Relaxed point defects in MgWN2 (P63/mmc)

Each is one defect in a periodic cell, named by the atoms that it adds and removes. Nearby atoms may have rearranged, and its site needn't be the most stable one. Unless it was free, the lattice is the bulk crystal's, which may come from another functional.

W in place of one Mg atom (Mg23N48W25, charge +2, atomic moments summing to 1.9 μB), loosely relaxed in r2SCAN+rVV10:
96
Lattice="8.7117 5.0297 0 0 10.0595 0 0 0 10.5439" pbc="T T T"
W 0.001 0.001 0
Mg 4.357 2.515 0
Mg 1.485 2.571 0
Mg 0 5.03 0
Mg 2.907 5.035 0
Mg 1.474 7.51 0.009
Mg 4.356 7.545 0
Mg 2.944 10.059 0.01
Mg 5.805 10.056 0
Mg 7.228 12.52 0
N 0.024 1.665 1.311
N 1.458 4.198 1.338
N 4.359 4.19 1.334
N 0.004 6.709 1.335
N 2.913 6.704 1.341
N 5.816 6.703 1.329
N 1.459 9.217 1.348
N 4.363 9.216 1.34
N 7.264 9.221 1.334
N 2.905 11.733 1.335
N 5.807 11.73 1.338
N 7.284 14.237 1.313
W 0.008 3.357 2.631
W 2.91 3.354 2.636
W 1.457 5.865 2.637
W 4.361 5.866 2.633
W 7.263 5.868 2.633
W 2.919 8.375 2.641
W 5.812 8.381 2.632
W 4.361 10.896 2.637
W 7.263 10.893 2.636
W 5.81 13.405 2.63
W 0.01 8.365 2.658
W 1.472 10.898 2.657
N 0.005 1.676 3.93
N 1.454 4.189 3.933
N 4.366 4.189 3.929
N 0.005 6.701 3.939
N 2.912 6.703 3.934
N 5.818 6.702 3.927
N 1.463 9.216 3.944
N 4.364 9.217 3.934
N 7.267 9.215 3.929
N 2.911 11.736 3.939
N 5.812 11.738 3.932
N 7.265 14.249 3.931
Mg 0.001 0.001 5.272
Mg 1.453 2.516 5.272
Mg 4.357 2.516 5.272
Mg 0.001 5.03 5.272
Mg 2.904 5.029 5.272
Mg 5.807 5.03 5.267
Mg 1.453 7.543 5.277
Mg 4.356 7.545 5.272
Mg 7.26 7.547 5.267
Mg 2.906 10.06 5.277
Mg 5.809 10.062 5.272
Mg 7.26 12.574 5.272
N 1.448 0.842 6.613
N 2.901 3.352 6.611
N 5.801 3.354 6.604
N 1.445 5.875 6.614
N 4.349 5.873 6.609
N 7.25 5.875 6.599
N 2.895 8.389 6.617
N 5.8 8.388 6.609
N 8.708 8.389 6.604
N 4.347 10.901 6.614
N 7.26 10.902 6.611
N 8.708 13.415 6.613
W 2.903 1.686 7.913
W 1.451 4.197 7.908
W 4.352 4.195 7.906
W 7.24 4.192 7.886
W 2.9 6.709 7.911
W 5.794 6.715 7.902
W 8.702 6.725 7.886
W 1.45 9.223 7.911
W 4.352 9.225 7.911
W 7.255 9.225 7.906
W 5.803 11.736 7.908
W 8.705 11.734 7.913
N 1.429 0.853 9.23
N 2.907 3.361 9.205
N 5.808 3.358 9.208
N 1.449 5.869 9.209
N 4.35 5.875 9.203
N 7.254 5.873 9.195
N 2.897 8.388 9.215
N 5.8 8.387 9.203
N 8.709 8.382 9.208
N 4.354 10.901 9.21
N 7.255 10.893 9.205
N 8.689 13.426 9.232
Mg 5.769 5.031 10.534
Mg 7.239 7.58 10.534

W in place of one Mg atom (Mg23N48W25, charge +3, atomic moments summing to 0.9 μB), loosely relaxed in r2SCAN+rVV10:
96
Lattice="8.7117 5.0297 0 0 10.0595 0 0 0 10.5439" pbc="T T T"
W 0 0.001 0
Mg 4.356 2.515 -0.001
Mg 1.486 2.573 0.002
Mg 0.001 5.031 0
Mg 2.904 5.03 0
Mg 1.481 7.491 0.003
Mg 4.357 7.545 0
Mg 2.968 10.063 0.005
Mg 5.809 10.06 0
N 0.013 1.663 1.298
N 1.455 4.198 1.34
N 4.354 4.191 1.338
N 0.002 6.707 1.334
N 2.911 6.703 1.34
N 5.812 6.706 1.331
N 1.452 9.227 1.299
N 4.364 9.219 1.341
N 7.261 9.225 1.338
N 2.905 11.735 1.335
N 5.805 11.733 1.339
N 7.281 14.254 1.293
W 0.004 3.355 2.628
W 2.908 3.354 2.635
W 1.456 5.867 2.635
W 4.355 5.869 2.633
W 7.259 5.872 2.63
W 0.009 8.372 2.64
W 2.911 8.381 2.631
W 5.809 8.387 2.633
W 1.468 10.901 2.645
W 4.361 10.899 2.635
W 7.26 10.895 2.634
W 5.809 13.411 2.626
N 0.003 1.673 3.924
N 1.45 4.187 3.928
N 4.365 4.189 3.926
N 0.004 6.709 3.931
N 2.909 6.709 3.928
N 5.817 6.703 3.924
N 1.457 9.22 3.928
N 4.357 9.219 3.928
N 7.268 9.218 3.927
N 2.907 11.734 3.933
N 5.812 11.744 3.927
N 7.266 14.253 3.922
Mg 0.001 0.001 5.272
Mg 1.451 2.513 5.273
Mg 4.356 2.515 5.272
Mg 0.001 5.031 5.272
Mg 2.904 5.028 5.272
Mg 5.809 5.03 5.269
Mg 1.452 7.545 5.273
Mg 4.357 7.545 5.272
Mg 7.261 7.545 5.27
Mg 2.903 10.061 5.274
Mg 5.809 10.062 5.272
Mg 7.261 12.577 5.271
N 1.446 0.837 6.622
N 2.899 3.347 6.617
N 5.806 3.356 6.61
N 1.446 5.873 6.617
N 4.356 5.871 6.615
N 7.256 5.87 6.615
N 2.896 8.387 6.619
N 5.806 8.382 6.616
N 8.709 8.382 6.612
N 4.347 10.901 6.618
N 7.263 10.904 6.615
N 8.71 13.416 6.619
W 2.904 1.68 7.918
W 1.45 4.197 7.91
W 4.352 4.191 7.908
W 7.243 4.189 7.899
W 2.905 6.705 7.911
W 5.801 6.71 7.913
W 8.704 6.72 7.903
W 1.455 9.217 7.913
W 4.358 9.22 7.911
W 7.26 9.225 7.909
W 5.804 11.736 7.908
W 8.709 11.734 7.916
N -0.001 3.353 9.21
N 2.907 3.358 9.204
N 5.807 3.355 9.209
N 1.452 5.866 9.206
N 4.349 5.872 9.203
N 7.261 5.864 9.244
N 2.901 8.385 9.212
N 5.803 8.388 9.203
N 4.359 10.899 9.206
N 7.258 10.892 9.204
N 8.7 13.427 9.245
N 1.432 0.837 9.25
Mg 5.744 5.028 10.539
Mg 7.232 7.599 10.54
Mg 7.227 12.518 10.542

W in place of one Mg atom (Mg23N48W25, charge +1, atomic moments summing to 2.8 μB), loosely relaxed in r2SCAN+rVV10:
96
Lattice="8.7117 5.0297 0 0 10.0595 0 0 0 10.5439" pbc="T T T"
W 0 0.001 -0.001
Mg 1.466 2.54 0
Mg 4.356 2.515 -0.001
Mg 0.001 5.031 0
Mg 2.904 5.03 0
Mg 1.467 7.521 0.001
Mg 4.357 7.545 -0.001
Mg 7.246 7.569 -0.001
Mg 2.932 10.059 0.001
Mg 5.808 10.06 0
Mg 7.247 12.551 0
N 2.899 1.674 1.332
N 1.452 4.196 1.336
N 4.354 4.19 1.336
N 0.001 6.713 1.333
N 2.91 6.706 1.336
N 5.814 6.704 1.333
N 4.36 9.218 1.336
N 7.262 9.225 1.336
N 5.805 11.736 1.336
N 0 1.685 1.355
N 7.253 4.189 1.355
N 1.461 9.218 1.353
W 5.797 3.35 2.641
W 0 3.365 2.641
W 2.903 3.354 2.636
W 1.454 5.871 2.636
W 4.358 5.866 2.636
W 2.914 8.378 2.641
W 5.811 8.384 2.636
W 4.356 10.897 2.636
W 7.257 10.899 2.636
W 1.461 0.845 2.657
W 7.25 5.874 2.659
W 0 8.374 2.657
N 0.002 1.682 3.945
N 1.453 4.195 3.937
N 4.355 4.189 3.937
N 7.256 4.189 3.945
N 0.002 6.706 3.939
N 2.909 6.706 3.937
N 5.808 6.708 3.941
N 1.459 9.219 3.944
N 4.361 9.219 3.937
N 7.263 9.225 3.937
N 2.907 11.737 3.939
N 5.806 11.736 3.937
Mg 0.001 0 5.272
Mg 1.455 2.519 5.272
Mg 4.356 2.516 5.272
Mg 0.001 5.03 5.272
Mg 2.904 5.03 5.271
Mg 5.804 5.03 5.272
Mg 1.454 7.542 5.271
Mg 4.357 7.545 5.272
Mg 7.259 7.549 5.273
Mg 2.909 10.06 5.271
Mg 5.809 10.061 5.272
Mg 7.258 12.571 5.272
N 1.457 0.842 6.599
N 0 3.355 6.604
N 2.906 3.355 6.607
N 5.806 3.354 6.604
N 1.451 5.866 6.606
N 4.352 5.871 6.607
N 7.254 5.872 6.599
N 0 8.377 6.599
N 2.905 8.383 6.603
N 5.805 8.386 6.607
N 4.358 10.901 6.606
N 7.26 10.896 6.606
W 0.001 1.688 7.886
W 1.452 4.193 7.908
W 4.357 4.193 7.908
W 7.251 4.186 7.887
W 0.002 6.694 7.902
W 2.902 6.707 7.907
W 5.798 6.713 7.903
W 1.463 9.216 7.884
W 4.356 9.223 7.907
W 7.262 9.222 7.908
W 2.916 11.742 7.902
W 5.81 11.736 7.907
N 1.46 0.842 9.188
N 0.001 3.347 9.212
N 2.907 3.356 9.207
N 5.813 3.357 9.212
N 1.452 5.866 9.208
N 4.352 5.872 9.207
N 7.252 5.873 9.189
N 0.001 8.375 9.188
N 2.899 8.387 9.211
N 5.804 8.385 9.207
N 4.359 10.9 9.208
N 7.26 10.895 9.208
Mg 5.78 5.03 10.543

One Mg vacancy (Mg45N92W46, charge -2), loosely relaxed in r2SCAN+rVV10:
183
Lattice="10.1637 7.5446 0 -1.452 7.5446 10.5439 7.2598 -2.5149 10.5439" pbc="T T T"
N 2.898 1.674 1.334
N 4.359 4.191 1.333
N 8.689 6.693 1.392
W 1.443 0.832 2.635
W 2.903 3.351 2.637
W 5.809 3.351 2.636
W 10.164 5.878 2.635
W 8.722 8.376 2.635
W 7.258 5.865 2.658
N 2.904 1.677 3.94
N 5.81 1.675 3.937
N 1.46 4.198 3.945
N 4.357 4.192 3.94
N 7.258 4.181 3.948
N 5.8 6.709 3.948
N 8.712 6.706 3.956
N 11.616 6.707 3.954
N 10.164 9.221 3.954
Mg 2.905 0.001 5.271
Mg 1.455 2.514 5.272
Mg 4.356 2.515 5.27
Mg 7.26 2.512 5.274
Mg 2.905 5.031 5.275
Mg 5.809 5.029 5.274
Mg 8.713 5.03 5.272
Mg 11.613 5.03 5.271
Mg 4.356 7.544 5.272
Mg 7.262 7.546 5.272
Mg 10.165 7.545 5.276
Mg 8.711 10.059 5.271
N 4.354 0.848 6.599
N 7.26 0.838 6.603
N 2.906 3.355 6.607
N 5.808 3.354 6.608
N 8.711 3.355 6.608
N 1.452 5.868 6.604
N 4.357 5.867 6.608
N 7.26 5.868 6.611
N 10.162 5.867 6.612
N 13.058 5.865 6.6
N 5.808 8.381 6.607
N 8.711 8.382 6.611
N 11.617 8.383 6.61
N 10.171 10.891 6.6
W 2.907 1.679 7.911
W 5.809 1.674 7.908
W 8.712 1.673 7.907
W 1.451 4.194 7.908
W 4.356 4.192 7.911
W 7.26 4.191 7.912
W 10.165 4.191 7.912
W 13.071 4.192 7.908
W 2.9 6.708 7.907
W 5.807 6.708 7.912
W 8.713 6.709 7.913
W 11.616 6.707 7.911
W 14.518 6.708 7.888
W 4.356 9.221 7.909
W 7.257 9.223 7.911
W 10.168 9.222 7.911
W 8.712 11.734 7.888
N 4.365 0.831 9.208
N 7.261 0.831 9.209
N 10.157 0.83 9.207
N 8.711 3.349 9.213
N 2.906 3.356 9.214
N 5.81 3.351 9.213
N 11.617 3.351 9.214
N 1.446 5.872 9.21
N 4.354 5.868 9.213
N 7.26 5.868 9.214
N 10.166 5.867 9.215
N 13.079 5.865 9.208
N 15.95 5.88 9.153
N 2.893 8.381 9.207
N 5.805 8.384 9.215
N 8.712 8.387 9.214
N 11.621 8.385 9.214
N 7.261 10.908 9.208
N 10.162 10.909 9.208
N 8.712 13.387 9.154
Mg 5.863 -0.097 10.544
Mg 8.657 -0.095 10.544
Mg 4.363 2.498 10.544
Mg 7.26 2.491 10.547
Mg 10.158 2.496 10.544
Mg 13.084 2.522 10.547
Mg 2.885 5.039 10.547
Mg 5.803 5.026 10.545
Mg 8.715 5.024 10.545
Mg 11.638 5.026 10.544
Mg 14.631 5.028 10.544
Mg 1.341 7.545 10.544
Mg 4.334 7.548 10.544
Mg 7.257 7.55 10.544
Mg 10.168 7.548 10.543
Mg 13.087 7.535 10.541
Mg 2.888 10.052 10.541
Mg 5.813 10.078 10.544
Mg 8.712 10.083 10.541
Mg 11.609 10.076 10.544
Mg 7.314 12.669 10.544
Mg 10.109 12.67 10.544
N 7.26 -0.813 11.934
N 5.81 1.665 11.88
N 8.71 1.666 11.88
N 4.351 4.189 11.874
N 7.26 4.187 11.875
N 10.167 4.19 11.873
N 13.079 4.193 11.881
N 0.022 6.694 11.935
N 2.893 6.709 11.88
N 5.806 6.707 11.873
N 8.712 6.706 11.874
N 11.618 6.705 11.875
N 14.526 6.702 11.878
N 4.355 9.223 11.874
N 7.261 9.224 11.875
N 10.162 9.223 11.875
N 13.066 9.218 11.874
N 5.815 11.744 11.882
N 8.711 11.743 11.879
N 11.607 11.743 11.88
W 7.26 0.84 13.2
W 5.804 3.351 13.177
W 8.715 3.351 13.177
W 11.616 3.353 13.179
W 1.454 5.866 13.2
W 4.355 5.867 13.177
W 7.259 5.865 13.175
W 10.165 5.866 13.176
W 13.072 5.866 13.181
W 2.901 8.382 13.18
W 5.807 8.383 13.176
W 8.712 8.383 13.176
W 11.616 8.382 13.177
W 14.521 8.38 13.18
W 7.26 10.901 13.181
W 10.163 10.9 13.18
W 13.064 10.895 13.177
N 5.801 1.683 14.488
N 4.354 4.191 14.478
N 7.261 4.192 14.477
N 10.164 4.193 14.481
N 2.914 6.709 14.488
N 5.81 6.707 14.476
N 8.712 6.706 14.477
N 11.615 6.707 14.48
N 14.52 6.706 14.484
N 7.26 9.219 14.48
N 10.163 9.22 14.48
N 13.066 9.219 14.481
N 8.712 11.736 14.485
N 11.617 11.726 14.489
Mg 7.26 2.515 15.817
Mg 5.807 5.029 15.812
Mg 8.71 5.028 15.816
Mg 4.358 7.544 15.817
Mg 7.259 7.544 15.816
Mg 10.163 7.545 15.814
Mg 13.067 7.543 15.813
Mg 8.712 10.062 15.814
Mg 11.616 10.059 15.818
Mg 14.517 10.06 15.816
Mg 13.067 12.573 15.818
N 5.807 3.352 17.134
N 4.356 5.867 17.134
N 7.26 5.868 17.133
N 10.172 5.865 17.14
N 8.714 8.392 17.14
N 11.615 8.382 17.148
N 14.512 8.376 17.143
N 13.067 10.896 17.148
N 10.162 10.899 17.151
W 8.714 6.708 18.43
W 7.25 4.197 18.453
W 5.808 6.695 18.453
W 10.163 9.223 18.452
W 13.069 9.223 18.452
W 14.529 11.741 18.453
N 7.283 5.881 19.696
N 11.613 8.383 19.755
N 13.073 10.9 19.754

Mg in place of one W atom (Mg47N92W45, charge -3, atomic moments summing to 0.8 μB), relaxed in r2SCAN+rVV10:
184
Lattice="10.1637 7.5446 0 -1.452 7.5446 10.5439 7.2598 -2.5149 10.5439" pbc="T T T"
Mg 0.03 0.017 0.09
N 2.968 1.714 1.323
N 4.381 4.213 1.331
N 8.705 6.702 1.333
Mg 1.454 0.839 2.636
W 2.923 3.356 2.636
W 5.826 3.36 2.637
W 7.27 5.872 2.636
W 10.173 5.854 2.636
W 8.705 8.396 2.636
N 2.969 1.714 3.95
N 5.84 1.684 3.941
N 1.453 4.207 3.938
N 4.382 4.213 3.941
N 7.275 4.193 3.943
N 5.812 6.712 3.942
N 8.705 6.702 3.939
N 11.618 6.636 3.95
N 10.104 9.259 3.95
Mg 2.879 0.017 5.183
Mg 1.454 2.485 5.182
Mg 10.194 7.562 5.182
Mg 4.361 2.516 5.254
Mg 7.266 2.517 5.266
Mg 2.905 5.017 5.258
Mg 5.818 5.032 5.263
Mg 8.726 5.038 5.258
Mg 11.618 5.03 5.254
Mg 4.359 7.539 5.266
Mg 7.274 7.549 5.257
Mg 8.712 10.061 5.254
N 4.356 0.835 6.608
N 7.261 0.837 6.608
N 2.902 3.354 6.607
N 5.81 3.353 6.607
N 8.713 3.353 6.608
N 1.453 5.867 6.606
N 4.357 5.867 6.607
N 7.262 5.868 6.607
N 10.163 5.87 6.608
N 13.071 5.87 6.608
N 5.809 8.38 6.607
N 8.714 8.379 6.608
N 11.617 8.382 6.607
N 10.168 10.898 6.607
W 2.904 1.677 7.902
W 5.81 1.676 7.908
W 8.713 1.675 7.911
W 1.454 4.191 7.907
W 4.356 4.191 7.906
W 7.261 4.191 7.909
W 10.165 4.192 7.908
W 13.07 4.192 7.907
W 2.903 6.707 7.91
W 5.809 6.705 7.908
W 8.715 6.707 7.906
W 11.618 6.708 7.903
W 14.521 6.706 7.908
W 4.357 9.22 7.911
W 7.262 9.221 7.906
W 10.166 9.221 7.902
W 8.715 11.737 7.908
N 4.357 0.839 9.208
N 7.265 0.838 9.209
N 10.161 0.838 9.209
N 2.906 3.354 9.208
N 5.81 3.354 9.21
N 8.713 3.352 9.212
N 11.617 3.353 9.211
N 1.456 5.87 9.208
N 4.357 5.868 9.211
N 7.262 5.867 9.211
N 10.166 5.867 9.21
N 13.069 5.866 9.209
N 15.975 5.865 9.208
N 2.904 8.379 9.209
N 5.809 8.381 9.21
N 8.713 8.382 9.209
N 11.616 8.382 9.207
N 7.261 10.898 9.209
N 10.165 10.897 9.208
N 8.712 13.415 9.209
Mg 4.351 2.516 10.55
Mg 11.62 5.026 10.55
Mg 7.258 7.542 10.549
Mg 10.163 7.54 10.544
Mg 13.067 7.544 10.546
Mg 8.715 10.057 10.547
Mg 11.614 10.057 10.545
Mg 5.808 0.001 10.561
Mg 8.714 -0.031 10.634
Mg 7.26 2.502 10.559
Mg 10.165 2.502 10.56
Mg 13.078 2.518 10.554
Mg 2.893 5.037 10.558
Mg 5.803 5.028 10.552
Mg 8.712 5.023 10.55
Mg 14.534 5.036 10.558
Mg 4.346 7.548 10.56
Mg 1.426 7.561 10.634
Mg 2.908 10.061 10.565
Mg 5.814 10.062 10.552
Mg 7.275 12.583 10.559
Mg 10.166 12.574 10.561
N 7.2 -0.801 11.866
N 5.785 1.696 11.875
N 8.713 1.692 11.878
N 4.351 4.191 11.875
N 7.257 4.194 11.875
N 10.166 4.194 11.875
N 13.071 4.198 11.875
N 0.002 6.635 11.866
N 2.916 6.699 11.878
N 5.813 6.704 11.875
N 8.711 6.701 11.875
N 11.608 6.705 11.874
N 14.492 6.715 11.875
N 4.388 9.229 11.875
N 7.268 9.212 11.874
N 10.162 9.205 11.873
N 13.055 9.218 11.873
N 5.822 11.738 11.874
N 8.711 11.706 11.875
N 11.62 11.706 11.874
W 7.245 0.841 13.18
W 8.712 3.35 13.18
W 5.8 3.356 13.18
W 11.625 3.357 13.18
W 1.447 5.854 13.18
W 4.352 5.869 13.18
W 7.259 5.865 13.18
W 10.162 5.864 13.18
W 13.063 5.872 13.18
W 2.916 8.395 13.181
W 5.817 8.382 13.18
W 8.713 8.373 13.18
W 11.61 8.377 13.18
W 14.505 8.387 13.18
W 7.268 10.89 13.18
W 10.164 10.88 13.18
W 13.061 10.89 13.18
N 5.785 1.697 14.485
N 4.351 4.191 14.485
N 7.257 4.195 14.485
N 10.167 4.194 14.485
N 2.917 6.7 14.483
N 5.813 6.704 14.485
N 8.711 6.701 14.486
N 11.609 6.704 14.487
N 14.493 6.715 14.486
N 7.268 9.212 14.487
N 10.162 9.205 14.488
N 13.056 9.218 14.488
N 8.711 11.706 14.486
N 11.621 11.707 14.486
Mg 7.261 2.503 15.802
Mg 5.804 5.028 15.811
Mg 8.711 5.022 15.812
Mg 4.347 7.549 15.803
Mg 7.257 7.541 15.814
Mg 10.162 7.539 15.815
Mg 13.066 7.544 15.811
Mg 8.713 10.056 15.813
Mg 11.614 10.057 15.812
Mg 14.516 10.062 15.809
Mg 13.058 12.582 15.803
N 5.81 3.353 17.151
N 4.357 5.868 17.151
N 7.261 5.867 17.152
N 10.165 5.867 17.151
N 8.712 8.381 17.152
N 11.615 8.381 17.152
N 14.52 8.383 17.151
N 10.165 10.897 17.152
N 13.069 10.898 17.151
W 7.261 4.194 18.456
W 5.811 6.706 18.457
W 8.711 6.704 18.458
W 10.163 9.221 18.456
W 13.069 9.222 18.453
W 14.524 11.737 18.454
N 7.262 5.867 19.753
N 11.617 8.382 19.754
N 13.071 10.898 19.754
